Relaxed structures: CdBr2 on ZrS3

In the stack, the two sheets are strained by up to about 3% to share a cell.

The stack (Br22Cd11S48Zr16), relaxed in r2SCAN+rVV10:
97
Lattice="10.4264 0 0 0.3806 14.4485 0 0 0 26.5058" pbc="T T F"
S 2.329 0.923 7.003
S 4.393 0.879 7.008
S 7.542 0.923 7.003
S 9.605 0.879 7.007
S 2.424 4.535 7.003
S 4.488 4.492 7.007
S 7.637 4.535 7.003
S 9.701 4.492 7.007
S 2.52 8.147 7.003
S 4.583 8.104 7.007
S 7.732 8.147 7.004
S 9.796 8.104 7.007
S 4.678 11.716 7.008
S 9.891 11.716 7.007
S 2.615 11.76 7.003
S 7.827 11.759 7.004
Zr 3.407 2.708 8.584
Zr 8.62 2.708 8.584
Zr 3.502 6.32 8.584
Zr 8.715 6.32 8.585
Zr 3.597 9.932 8.585
Zr 8.81 9.932 8.585
Zr 3.692 13.544 8.585
Zr 8.906 13.544 8.585
S 0.802 2.712 9.459
S 6.015 2.71 9.463
S 0.901 6.323 9.458
S 6.111 6.324 9.464
S 0.995 9.935 9.458
S 6.207 9.935 9.466
S 1.086 13.549 9.459
S 6.302 13.546 9.465
S 3.358 0.903 10.457
S 8.57 0.902 10.458
S 3.454 4.515 10.458
S 8.667 4.513 10.457
S 3.551 8.126 10.459
S 8.762 8.127 10.457
S 3.645 11.738 10.458
S 8.856 11.739 10.458
Zr 0.745 0.907 11.331
Zr 5.958 0.902 11.336
Zr 0.848 4.517 11.331
Zr 6.057 4.515 11.335
Zr 0.949 8.128 11.328
Zr 6.157 8.128 11.339
Zr 1.037 11.742 11.329
Zr 6.249 11.739 11.34
S 1.83 2.689 12.901
S 4.977 2.738 12.919
S 7.04 2.676 12.903
S 10.193 2.735 12.917
S 1.913 6.303 12.932
S 5.075 6.35 12.919
S 7.138 6.291 12.913
S 10.276 6.346 12.876
S 2.013 9.923 12.92
S 7.23 9.913 12.928
S 5.166 9.954 12.919
S 10.376 9.951 12.882
S 2.121 13.535 12.884
S 7.322 13.522 12.921
S 5.259 13.566 12.92
S 10.483 13.563 12.923
Br 4.754 1.042 16.336
Br 7.667 3.686 16.347
Br 3.905 4.98 16.335
Br 6.817 7.626 16.342
Br 3.069 8.918 16.343
Br 5.978 11.56 16.334
Br 8.888 14.191 16.346
Br 0.994 2.353 16.364
Br 10.581 6.301 16.368
Br 9.728 10.245 16.361
Br 2.218 12.856 16.358
Cd 0.305 0.168 17.932
Cd 6.98 1.483 17.924
Cd 3.228 2.799 17.925
Cd 9.891 4.107 17.934
Cd 6.132 5.425 17.923
Cd 2.384 6.739 17.928
Cd 9.044 8.053 17.932
Cd 5.289 9.366 17.924
Cd 1.536 10.675 17.931
Cd 8.202 11.995 17.928
Cd 4.452 13.305 17.925
Br 2.539 0.606 19.505
Br 9.204 1.921 19.51
Br 5.453 3.233 19.504
Br 1.694 4.544 19.508
Br 8.36 5.864 19.507
Br 4.607 7.172 19.507
Br 0.848 8.489 19.509
Br 7.515 9.803 19.507
Br 3.765 11.113 19.507
Br 10.428 12.43 19.51
Br 6.674 13.741 19.507
